Relaxed structures from a DFT study of an O vacancy near the interface of GeO2 on Ge(001)

They can include metastable forms and reference structures, such as a clean host or a free molecule. Learned potentials proposed many of the starting structures, and made any amorphous part.

A periodic cell (Ge124H6O62, charge -2), relaxed in r2SCAN:
192
Lattice="11.3532 0 0 0 11.3532 0 0.4811 -0.3806 28.5721" pbc="T T T"
O 4.903 5.001 0.142
H 4.372 9.282 0.063
O 5.75 0.451 0.509
O 8.632 8.189 0.744
O 3.164 2.834 0.802
H 11.113 5.326 0.958
Ge 7.169 1.251 1.267
Ge 2.026 7.406 1.268
Ge 9.793 9.422 1.368
Ge 2.005 1.632 1.453
Ge 4.263 4.053 1.512
Ge 10.16 4.286 1.54
Ge 3.86 9.138 1.49
Ge 7.469 7.102 1.624
Ge 0.217 8.351 2.695
Ge 8.588 11.142 2.659
Ge 3.096 11.163 2.701
Ge 0.19 2.708 2.766
Ge 5.927 2.764 2.767
Ge 2.917 5.614 2.78
Ge 5.753 8.343 2.837
Ge 8.743 5.577 3.009
Ge 10.068 1.218 4.096
Ge 4.503 1.254 4.153
Ge 1.544 4.161 4.22
Ge 7.189 9.819 4.194
Ge 1.546 9.867 4.153
Ge 7.26 4.133 4.293
Ge 4.412 6.889 4.271
Ge 10.215 7.011 4.284
Ge 3.045 2.717 5.54
Ge 8.725 2.677 5.591
Ge 2.988 8.415 5.579
Ge 8.692 8.439 5.586
Ge 0.136 11.242 5.596
Ge 5.833 5.526 5.703
Ge 0.206 5.562 5.707
Ge 5.87 11.253 5.659
Ge 1.586 1.324 6.983
Ge 7.28 7.006 7.027
Ge 4.417 9.819 7.027
Ge 7.305 1.305 7.066
Ge 4.408 4.096 7.079
Ge 10.107 4.12 7.051
Ge 1.624 6.998 7.08
Ge 10.084 9.833 7.056
Ge 3.002 -0.086 8.409
Ge 8.694 5.587 8.427
Ge 5.866 8.42 8.45
Ge 8.711 -0.092 8.502
Ge 0.21 2.734 8.452
Ge 5.877 2.723 8.469
Ge 3.044 5.581 8.49
Ge 0.18 8.42 8.458
Ge 4.422 1.307 9.86
Ge 10.152 1.329 9.906
Ge 1.603 4.156 9.905
Ge 7.285 4.188 9.858
Ge 4.469 7.004 9.904
Ge 10.105 6.987 9.876
Ge 1.616 9.845 9.854
Ge 7.262 9.842 9.907
Ge 0.234 -0.105 11.295
Ge 5.813 -0.09 11.302
Ge 3.053 2.74 11.313
Ge 8.743 2.822 11.262
Ge 5.881 5.573 11.31
Ge 11.536 5.595 11.299
Ge 8.699 8.418 11.307
Ge 3.059 8.473 11.286
Ge 7.234 1.429 12.594
Ge 1.664 1.28 12.742
Ge 1.619 7.041 12.665
Ge 7.269 6.999 12.741
Ge 10.16 9.834 12.703
Ge 4.453 4.178 12.756
Ge 10.136 4.191 12.768
Ge 4.413 9.869 12.803
Ge 8.667 0.006 13.898
Ge 0.263 2.725 14.098
Ge 3.004 5.639 14.101
Ge 5.888 2.761 14.169
Ge 8.723 5.651 14.183
Ge 0.264 8.422 14.153
Ge 5.826 8.406 14.165
Ge 3.041 -0.068 14.313
Ge 7.355 9.904 15.33
Ge 10.106 1.286 15.386
Ge 1.666 4.159 15.517
Ge 7.293 4.217 15.584
Ge 10.213 7.008 15.608
Ge 4.309 7.057 15.637
Ge 4.557 1.317 15.706
Ge 1.587 9.816 15.752
Ge 9.204 9.002 16.6
Ge 8.984 2.927 16.783
Ge 10.929 10.82 16.765
Ge 6.058 -0.199 16.926
Ge 11.392 5.298 16.919
Ge 5.678 5.509 16.913
Ge 3.375 3.106 16.963
Ge 2.963 8.416 17.294
O 10.144 4.116 17.358
O 4.525 4.324 17.595
H 6.934 0.604 17.885
O 6.43 6.473 18.219
O 8.407 8.899 18.205
O 8.478 2.181 18.324
H 0.624 5.628 18.274
O 10.859 0.219 18.399
O 2.521 2.556 18.43
Ge 4.707 9.745 18.391
O 2.114 7.431 18.6
O 3.942 -0.244 19.246
O 10.664 7.523 19.318
O 6.737 3.911 19.562
Ge 9.203 8.448 19.686
O 5.505 8.777 19.667
O 1.131 9.725 19.687
Ge 8.246 3.024 19.822
Ge 6.372 7.264 19.779
Ge 0.953 7.989 19.8
Ge 11.125 10.804 19.934
Ge 2.613 3.018 20.108
O 9.631 4 20.216
O 3.833 4.246 20.337
O 7.969 7.528 20.488
O 9.751 9.881 20.544
O 1.117 3.769 20.579
Ge 5.512 4.432 20.723
Ge 3.961 0.238 20.909
O 11.605 0.698 21.019
O 5.681 6.154 20.966
O 2.93 1.623 21.105
O 8.022 1.89 21.133
O 5.602 0.659 21.349
Ge 10.926 3.866 21.381
O 1.168 7.544 21.478
O 3.438 10.248 21.886
Ge 6.561 1.906 22.098
O 5.873 3.516 22.172
O 10.816 5.374 22.208
O 5.602 8.417 22.534
O 10.602 2.656 22.598
Ge 11.311 1.063 22.699
Ge 11.676 6.745 22.812
Ge 4.361 9.501 23.164
O 10.271 -0.165 23.331
O 7.641 6.42 23.611
O 10.352 7.605 23.616
O 1.403 1.072 23.671
O 6.969 1.525 23.735
O 3.366 3.054 23.681
Ge 6.049 7.158 23.706
O 4.59 6.14 23.889
O 1.623 6.281 23.89
H 3.87 3.768 24.089
O 3.178 8.639 24.118
O 4.995 10.834 24.105
Ge 3.125 6.936 24.531
O 7.917 10.341 24.478
Ge 6.545 0.073 24.604
Ge 2.084 2.363 24.637
Ge 9.09 6.864 24.676
Ge 9.5 -0.329 24.901
O 0.84 3.57 24.852
O 6.026 8.192 25.134
O 9.887 5.359 25.212
H 9.458 0.973 25.673
O 10.18 9.688 25.802
Ge 11.106 4.347 25.977
O 2.795 1.638 26.063
O 3.064 6.623 26.246
O 6.436 0.584 26.266
Ge 7.294 7.954 26.339
O 1.498 10.431 26.305
O 10.291 2.996 26.761
O 0.523 7.782 26.753
Ge 11.515 9.474 26.904
Ge 2.637 0.193 27.03
O 6.639 6.487 27.075
O 0.75 5.128 27.184
O 4.151 10.69 27.288
Ge 1.702 6.613 27.402
O 6.945 9.349 27.399
Ge 5.91 10.794 27.485
O 7.97 4.123 27.763
Ge 9.324 3.109 28.241
Ge 6.95 5.398 28.415
O 1.827 0.609 28.516
O 8.655 1.487 28.501
O 10.987 9.858 28.524

A periodic cell (Ge124H6O62), relaxed in r2SCAN:
192
Lattice="11.3532 0 0 0 11.3532 0 0.4811 -0.3806 28.5721" pbc="T T T"
O 8.28 1.962 0.019
O 4.949 5.024 0.102
O 5.762 0.709 0.652
O 3.15 2.904 0.809
O 8.623 8.269 0.822
H 11.163 5.516 1.057
Ge 1.973 7.478 1.226
Ge 7.241 1.427 1.353
Ge 9.758 9.54 1.363
Ge 1.935 1.763 1.462
Ge 4.269 4.125 1.48
Ge 10.192 4.436 1.531
Ge 3.785 9.34 1.511
Ge 7.458 7.159 1.62
Ge 2.923 5.713 2.73
Ge 0.199 8.461 2.669
Ge 8.601 11.249 2.698
Ge 3.035 -0.014 2.776
Ge 0.171 2.85 2.79
Ge 5.931 2.901 2.808
Ge 5.751 8.468 2.787
Ge 8.737 5.663 3.025
Ge 10.074 1.338 4.107
Ge 4.52 1.378 4.179
Ge 1.557 4.282 4.215
Ge 4.381 7.017 4.231
Ge 1.528 9.938 4.17
Ge 7.189 9.918 4.192
Ge 7.263 4.248 4.326
Ge 10.217 7.107 4.273
Ge 0.114 -0.023 5.609
Ge 3.029 2.817 5.556
Ge 8.705 2.76 5.615
Ge 2.969 8.496 5.595
Ge 8.681 8.514 5.585
Ge 5.854 -0.026 5.667
Ge 5.812 5.646 5.69
Ge 0.199 5.653 5.705
Ge 1.583 1.4 6.98
Ge 10.104 4.199 7.047
Ge 7.273 7.091 7.024
Ge 4.407 9.892 7.032
Ge 7.292 1.372 7.073
Ge 4.405 4.197 7.072
Ge 1.612 7.073 7.087
Ge 10.071 9.91 7.06
Ge 2.98 -0.03 8.413
Ge 8.667 5.638 8.425
Ge 8.682 -0.04 8.511
Ge 0.185 2.79 8.453
Ge 5.85 2.784 8.467
Ge 3.011 5.634 8.501
Ge 0.149 8.473 8.464
Ge 5.845 8.482 8.455
Ge 4.399 1.361 9.857
Ge 10.137 1.372 9.898
Ge 1.581 4.198 9.906
Ge 7.27 4.228 9.858
Ge 4.459 7.047 9.899
Ge 10.077 7.033 9.872
Ge 1.595 9.892 9.851
Ge 7.245 9.884 9.912
Ge 0.199 -0.078 11.296
Ge 5.78 -0.061 11.292
Ge 3.015 2.771 11.314
Ge 8.712 2.837 11.261
Ge 5.854 5.6 11.313
Ge 11.492 5.616 11.298
Ge 8.668 8.442 11.313
Ge 3.021 8.487 11.277
Ge 7.22 1.431 12.586
Ge 1.626 1.309 12.734
Ge 4.424 4.194 12.749
Ge 7.25 7.011 12.743
Ge 1.591 7.053 12.655
Ge 10.137 9.849 12.703
Ge 10.107 4.203 12.767
Ge 4.389 9.883 12.781
Ge 8.635 0 13.911
Ge 11.564 2.72 14.114
Ge 5.863 2.756 14.143
Ge 2.959 5.633 14.099
Ge 8.687 5.64 14.191
Ge 5.794 8.408 14.153
Ge 11.586 8.422 14.152
Ge 2.992 -0.07 14.28
Ge 7.329 9.888 15.333
Ge 10.064 1.273 15.412
Ge 1.628 4.146 15.521
Ge 4.543 1.291 15.647
Ge 7.26 4.188 15.579
Ge 10.196 6.989 15.604
Ge 4.285 7.051 15.607
Ge 1.561 9.828 15.738
Ge 9.172 8.966 16.61
Ge 8.921 2.889 16.825
Ge 10.891 10.792 16.777
Ge 6.025 -0.212 16.914
Ge 3.357 3.049 16.912
Ge 11.348 5.268 16.943
Ge 5.636 5.479 16.881
Ge 2.968 8.432 17.249
O 10.077 4.104 17.34
O 4.476 4.293 17.537
H 6.907 0.641 17.821
O 6.414 6.44 18.157
O 8.405 8.837 18.212
H 0.573 5.587 18.299
O 10.793 0.156 18.413
O 8.414 2.135 18.353
O 2.593 2.387 18.36
Ge 4.717 9.716 18.401
O 2.064 7.43 18.463
O 10.683 7.485 19.31
O 3.969 11.066 19.263
O 6.691 3.863 19.584
O 5.522 8.729 19.643
Ge 6.353 7.191 19.744
Ge 9.198 8.357 19.698
O 1.108 9.711 19.677
Ge 0.982 7.965 19.754
Ge 8.183 2.962 19.875
Ge 2.586 2.884 20.036
Ge 11.071 10.743 19.957
O 9.592 3.908 20.21
O 1.043 3.613 20.319
O 3.791 4.111 20.322
O 7.957 7.403 20.449
O 9.713 9.796 20.56
Ge 5.454 4.388 20.731
Ge 3.939 0.18 20.935
O 5.559 6.121 20.886
O 11.472 0.653 21.052
O 2.803 1.491 21.06
O 7.968 1.881 21.232
Ge 10.961 3.82 21.287
O 5.548 0.676 21.392
O 1.394 7.457 21.359
O 10.949 5.405 21.928
O 3.468 10.164 21.888
Ge 6.492 1.905 22.185
O 5.825 3.529 22.214
O 10.787 2.731 22.644
Ge 11.221 1.044 22.734
Ge 0.505 6.663 22.681
O 5.689 8.43 22.703
Ge 4.352 9.453 23.214
O 9.979 0.004 23.337
O 10.616 7.575 23.482
O 3.502 2.588 23.628
O 1.804 6.063 23.716
O 1.255 0.859 23.79
O 6.845 1.517 23.835
O 7.734 6.552 23.808
H 3.94 3.401 23.911
Ge 6.155 7.22 23.93
O 4.723 6.125 24.04
O 3.11 8.554 24.056
O 4.872 10.809 24.206
Ge 3.168 6.854 24.465
Ge 2.176 2.084 24.637
Ge 6.412 0.068 24.711
Ge 9.43 6.892 24.743
O 7.796 10.356 24.667
O 10.284 5.231 24.947
Ge 9.396 -0.306 24.961
O 1.199 3.465 25.01
O 5.792 8.296 25.316
O 10.287 9.701 25.65
H 9.403 0.918 25.852
Ge 11.31 4.259 25.934
O 2.902 1.351 26.059
O 2.977 6.683 26.215
O 6.24 0.618 26.375
O 1.613 10.153 26.539
O 10.414 2.972 26.767
Ge 11.425 9.421 26.919
O 11.685 7.698 26.956
Ge 5.837 7.931 27.004
O 6.854 6.512 27.052
Ge 2.572 0.092 27.19
O 0.836 5.064 27.255
Ge 1.658 6.61 27.38
O 8.061 4.156 27.74
H 4.534 7.713 27.747
Ge 5.808 10.956 27.706
O 6.566 9.373 27.751
O 4.061 10.678 27.777
Ge 9.442 3.176 28.215
Ge 7.022 5.394 28.398
O 10.8 9.964 28.464
O 1.694 0.718 28.568

A periodic cell (Ge124H6O62, charge +1, net moment 1 μB), relaxed in r2SCAN:
192
Lattice="11.3532 0 0 0 11.3532 0 0.4811 -0.3806 28.5721" pbc="T T T"
H 4.285 9.314 0.03
O 4.913 4.837 0.07
O 5.954 0.181 0.431
O 3.074 2.819 0.815
O 8.535 8.215 0.76
H 11.08 5.395 0.951
Ge 7.165 1.278 1.183
Ge 2.044 7.423 1.283
Ge 9.771 9.395 1.343
Ge 1.846 1.689 1.467
Ge 4.22 4.009 1.484
Ge 10.123 4.342 1.506
Ge 3.832 9.191 1.47
Ge 7.4 7.094 1.646
Ge 8.6 11.186 2.595
Ge 5.862 2.711 2.731
Ge 0.172 8.318 2.681
Ge 2.958 11.174 2.671
Ge 0.117 2.786 2.806
Ge 2.926 5.62 2.752
Ge 5.703 8.368 2.84
Ge 8.694 5.576 3.004
Ge 4.427 1.234 4.116
Ge 10.03 1.25 4.086
Ge 1.484 9.848 4.142
Ge 7.174 9.866 4.136
Ge 7.205 4.108 4.245
Ge 1.517 4.217 4.215
Ge 4.377 6.908 4.264
Ge 10.173 6.997 4.281
Ge 2.989 2.717 5.518
Ge 8.657 2.672 5.582
Ge 2.936 8.411 5.574
Ge 8.646 8.452 5.552
Ge 5.817 11.249 5.622
Ge 11.43 11.235 5.578
Ge 5.788 5.51 5.669
Ge 0.165 5.572 5.716
Ge 1.541 1.315 6.952
Ge 7.24 1.299 7.043
Ge 10.06 4.111 7.027
Ge 7.243 7 6.98
Ge 4.38 9.812 7
Ge 10.034 9.834 7.038
Ge 4.366 4.095 7.051
Ge 1.579 7.008 7.077
Ge 2.958 -0.101 8.384
Ge 0.149 2.711 8.428
Ge 8.641 5.573 8.401
Ge 5.817 8.399 8.418
Ge 11.472 8.412 8.449
Ge 8.643 -0.106 8.478
Ge 5.817 2.71 8.454
Ge 2.984 5.561 8.472
Ge 4.369 1.294 9.839
Ge 7.235 4.173 9.835
Ge 10.05 6.971 9.85
Ge 1.567 9.836 9.828
Ge 10.092 1.31 9.878
Ge 1.548 4.133 9.872
Ge 4.427 6.982 9.874
Ge 7.214 9.816 9.876
Ge 8.676 2.788 11.246
Ge 5.761 -0.12 11.268
Ge 11.529 -0.123 11.271
Ge 2.992 2.724 11.284
Ge 5.828 5.549 11.294
Ge 11.465 5.553 11.269
Ge 2.997 8.435 11.253
Ge 8.645 8.392 11.284
Ge 7.178 1.39 12.578
Ge 1.562 6.995 12.62
Ge 1.601 1.278 12.702
Ge 4.396 4.148 12.73
Ge 10.079 4.156 12.748
Ge 7.231 6.967 12.715
Ge 10.107 9.812 12.672
Ge 4.37 9.84 12.755
Ge 8.624 -0.02 13.891
Ge 11.55 2.687 14.097
Ge 2.935 5.593 14.078
Ge 5.785 8.374 14.121
Ge 11.561 8.377 14.102
Ge 2.985 -0.079 14.24
Ge 5.817 2.717 14.15
Ge 8.663 5.6 14.173
Ge 7.303 9.873 15.299
Ge 10.059 1.248 15.408
Ge 1.603 4.119 15.517
Ge 7.232 4.152 15.569
Ge 4.282 7.015 15.565
Ge 10.173 6.969 15.573
Ge 1.553 9.809 15.639
Ge 4.484 1.28 15.686
Ge 9.155 8.955 16.557
Ge 10.909 10.745 16.732
Ge 8.931 2.891 16.808
Ge 6.033 -0.204 16.897
Ge 11.335 5.271 16.919
Ge 5.601 5.441 16.869
Ge 3.282 3.045 16.993
Ge 2.994 8.47 17.137
O 10.044 4.136 17.357
O 4.453 4.266 17.579
H 6.93 0.65 17.793
O 6.381 6.435 18.132
O 8.383 8.857 18.169
H 0.563 5.571 18.285
O 1.989 7.495 18.303
O 10.964 0.053 18.4
O 8.526 2.173 18.396
Ge 4.722 9.73 18.377
O 2.419 2.532 18.478
O 10.656 7.493 19.341
O 3.961 11.045 19.299
O 6.773 3.954 19.592
O 5.512 8.734 19.634
Ge 6.349 7.202 19.699
Ge 0.983 7.928 19.655
Ge 9.17 8.406 19.651
Ge 8.264 3.055 19.865
O 1.129 9.629 20.014
Ge 11.099 10.72 19.986
Ge 2.613 2.881 20.176
O 9.653 4.055 20.32
O 3.854 4.085 20.367
O 7.955 7.424 20.408
O 9.675 9.836 20.532
Ge 5.51 4.426 20.74
O 1.173 3.695 20.801
O 5.579 6.163 20.898
Ge 4.043 0.148 20.968
O 11.429 0.701 21.037
O 2.865 1.434 21.125
O 1.548 7.035 21.062
O 8.062 1.948 21.198
O 5.638 0.747 21.365
Ge 10.927 3.74 21.453
O 3.757 10.066 21.931
Ge 6.596 1.964 22.156
O 5.924 3.584 22.22
O 10.982 5.291 22.432
Ge 0.963 6.61 22.622
Ge 11.195 0.989 22.743
O 10.519 2.614 22.706
O 6.138 8.486 22.831
O 8.155 6.26 23.115
Ge 4.726 9.467 23.256
O 10.143 -0.213 23.394
O 10.996 7.516 23.41
O 3.422 2.866 23.598
O 2.31 6.123 23.592
O 1.305 1.026 23.691
Ge 9.808 6.209 23.682
O 7.027 1.655 23.804
Ge 6.726 7.139 23.821
H 4.056 3.415 24.075
O 5.145 10.897 24.149
O 5.254 6.188 24.165
O 3.618 8.535 24.246
Ge 2.075 2.33 24.563
Ge 3.636 6.821 24.575
Ge 6.57 0.301 24.794
O 0.942 3.656 24.754
O 7.925 10.58 24.947
Ge 9.626 10.984 25.075
O 10.077 5.395 25.178
O 7.602 7.749 25.189
O 10.242 9.486 25.749
H 9.94 0.867 25.894
Ge 11.267 4.339 25.979
O 2.671 1.761 26.096
O 3.295 6.389 26.224
O 1.408 10.562 26.315
O 6.109 0.908 26.366
O 0.913 7.797 26.606
O 10.333 3.077 26.747
O 5.88 9.45 26.724
Ge 7.149 8.187 26.847
Ge 11.589 9.373 26.849
Ge 2.37 0.405 27.138
O 0.886 5.139 27.189
O 6.281 6.703 27.324
Ge 1.93 6.572 27.367
Ge 5.588 -0.335 27.481
O 8.042 4.386 27.623
O 3.867 -0.256 27.757
Ge 9.276 3.245 28.174
O 8.519 1.654 28.396
Ge 6.851 5.431 28.419
O 1.465 0.877 28.55
O 11.046 9.686 28.476

A periodic cell (Ge124H6O62, charge +1, net moment 1 μB), relaxed in r2SCAN:
192
Lattice="11.3532 0 0 0 11.3532 0 0.4811 -0.3806 28.5721" pbc="T T T"
O 4.802 5.093 0.124
O 5.94 0.119 0.421
O 3.097 2.881 0.813
H 11.043 5.38 0.937
O 8.678 8.159 0.878
Ge 7.137 1.21 1.169
Ge 2.017 7.419 1.285
Ge 1.878 1.719 1.413
Ge 3.831 9.181 1.423
Ge 9.809 9.449 1.376
Ge 4.229 4.092 1.467
Ge 10.088 4.335 1.506
Ge 7.41 7.085 1.595
Ge 2.978 11.183 2.631
Ge 8.578 11.182 2.637
Ge 5.871 2.73 2.686
Ge 0.201 8.354 2.707
Ge 0.115 2.78 2.776
Ge 2.903 5.638 2.782
Ge 5.71 8.364 2.805
Ge 8.671 5.577 3.005
Ge 4.435 1.254 4.078
Ge 10.035 1.254 4.08
Ge 7.158 9.848 4.142
Ge 1.516 9.871 4.142
Ge 7.206 4.097 4.24
Ge 1.5 4.207 4.205
Ge 4.386 6.922 4.254
Ge 10.163 7.011 4.255
Ge 2.988 2.715 5.514
Ge 8.664 2.671 5.591
Ge 2.952 8.422 5.585
Ge 8.641 8.443 5.564
Ge 11.44 11.239 5.58
Ge 5.808 11.258 5.616
Ge 5.788 5.508 5.665
Ge 0.152 5.581 5.707
Ge 1.546 1.315 6.954
Ge 7.243 1.292 7.039
Ge 4.367 4.092 7.043
Ge 10.062 4.116 7.027
Ge 7.244 6.989 6.984
Ge 4.386 9.821 7.007
Ge 10.039 9.831 7.031
Ge 1.581 7.005 7.066
Ge 2.956 -0.102 8.403
Ge 0.156 2.713 8.438
Ge 8.643 5.568 8.42
Ge 5.823 8.397 8.43
Ge 8.647 -0.114 8.488
Ge 5.818 2.704 8.462
Ge 2.985 5.552 8.478
Ge 11.475 8.407 8.456
Ge 4.372 1.288 9.849
Ge 7.238 4.161 9.843
Ge 1.568 9.825 9.839
Ge 10.101 1.303 9.878
Ge 1.554 4.126 9.884
Ge 4.429 6.975 9.874
Ge 10.056 6.967 9.86
Ge 7.222 9.808 9.886
Ge 5.763 -0.13 11.288
Ge 11.527 -0.136 11.292
Ge 2.991 2.706 11.313
Ge 8.686 2.776 11.259
Ge 5.831 5.542 11.309
Ge 11.477 5.552 11.291
Ge 3.002 8.42 11.272
Ge 8.651 8.383 11.308
Ge 7.196 1.372 12.584
Ge 1.574 6.987 12.649
Ge 1.605 1.244 12.731
Ge 4.403 4.137 12.74
Ge 7.233 6.959 12.732
Ge 10.116 9.794 12.698
Ge 10.092 4.145 12.756
Ge 4.374 9.819 12.77
Ge 8.616 -0.049 13.925
Ge 11.555 2.672 14.121
Ge 2.949 5.578 14.112
Ge 11.578 8.371 14.145
Ge 5.84 2.707 14.152
Ge 8.679 5.594 14.186
Ge 5.786 8.358 14.158
Ge 2.982 -0.131 14.281
Ge 10.051 1.234 15.415
Ge 7.302 9.849 15.351
Ge 1.619 4.094 15.536
Ge 7.243 4.157 15.568
Ge 4.277 7.009 15.607
Ge 10.183 6.958 15.596
Ge 4.518 1.242 15.655
Ge 1.557 9.766 15.733
Ge 9.17 8.945 16.606
Ge 8.909 2.872 16.816
Ge 10.904 10.763 16.775
Ge 11.343 5.243 16.937
Ge 5.629 5.449 16.897
Ge 6.004 11.111 16.943
Ge 3.344 2.994 16.955
O 10.047 4.106 17.318
Ge 2.968 8.373 17.266
O 4.508 4.218 17.531
H 6.895 0.622 17.837
O 6.339 6.463 18.182
O 8.422 8.826 18.221
H 0.56 5.513 18.308
O 10.869 0.123 18.418
O 8.438 2.212 18.395
O 2.625 2.351 18.442
O 2.084 7.293 18.442
Ge 4.687 9.702 18.451
O 10.663 7.382 19.328
O 3.94 11.032 19.352
O 6.767 4.023 19.633
O 1.161 9.566 19.571
Ge 0.98 7.836 19.705
Ge 9.227 8.35 19.694
O 5.53 8.746 19.696
Ge 6.361 7.209 19.768
Ge 8.269 3.124 19.872
Ge 11.199 10.672 19.93
Ge 2.684 2.896 20.103
O 9.678 4.087 20.244
O 3.811 4.226 20.249
O 1.121 3.575 20.445
O 7.969 7.434 20.464
O 9.819 9.764 20.553
Ge 5.46 4.447 20.745
Ge 4.086 0.156 21.015
O 0.475 0.471 21.042
O 5.589 6.179 20.978
O 3.119 1.606 21.205
O 8.05 2.012 21.194
Ge 11.002 3.775 21.349
O 1.359 7.342 21.336
O 5.74 0.59 21.399
O 3.671 10.131 22.006
Ge 6.588 1.929 22.13
O 5.692 3.447 22.168
O 10.592 2.493 22.449
O 11.107 5.173 22.364
Ge 11.406 0.967 22.664
Ge 0.613 6.629 22.756
O 6.005 8.526 22.925
O 7.835 6.042 23.112
O 10.373 -0.244 23.338
O 10.541 7.477 23.439
Ge 4.61 9.526 23.357
O 1.479 1.161 23.645
H 4.028 3.211 23.569
O 6.978 1.706 23.799
O 3.162 3.578 23.79
Ge 6.517 7.067 23.771
O 1.926 6.356 23.874
O 5.018 6.247 24.209
Ge 9.185 6.606 24.174
O 5.104 10.966 24.203
O 3.49 8.637 24.353
Ge 2.025 2.535 24.59
O 7.983 10.566 24.64
Ge 6.62 0.286 24.743
Ge 3.416 6.914 24.656
O 0.665 3.613 24.784
Ge 9.651 -0.313 24.94
O 7.841 7.628 24.957
O 9.85 5.494 25.34
H 9.826 0.971 25.726
O 10.251 9.604 25.754
O 2.735 1.838 26.029
Ge 11.087 4.42 25.999
O 3.212 6.519 26.344
O 1.434 10.605 26.304
O 6.323 0.836 26.373
O 0.766 7.859 26.743
O 6.002 9.37 26.652
O 10.239 3.107 26.789
Ge 7.519 8.272 26.922
Ge 11.564 9.493 26.887
Ge 2.456 0.456 27.049
O 6.5 6.708 27.094
O 0.788 5.173 27.183
Ge 1.806 6.609 27.412
Ge 5.677 10.914 27.395
O 3.95 -0.228 27.644
O 7.854 4.191 27.73
Ge 9.21 3.191 28.218
Ge 6.828 5.51 28.308
O 8.593 1.544 28.447
O 1.552 0.918 28.478
H 4.768 8.904 28.548
O 11.014 9.829 28.517
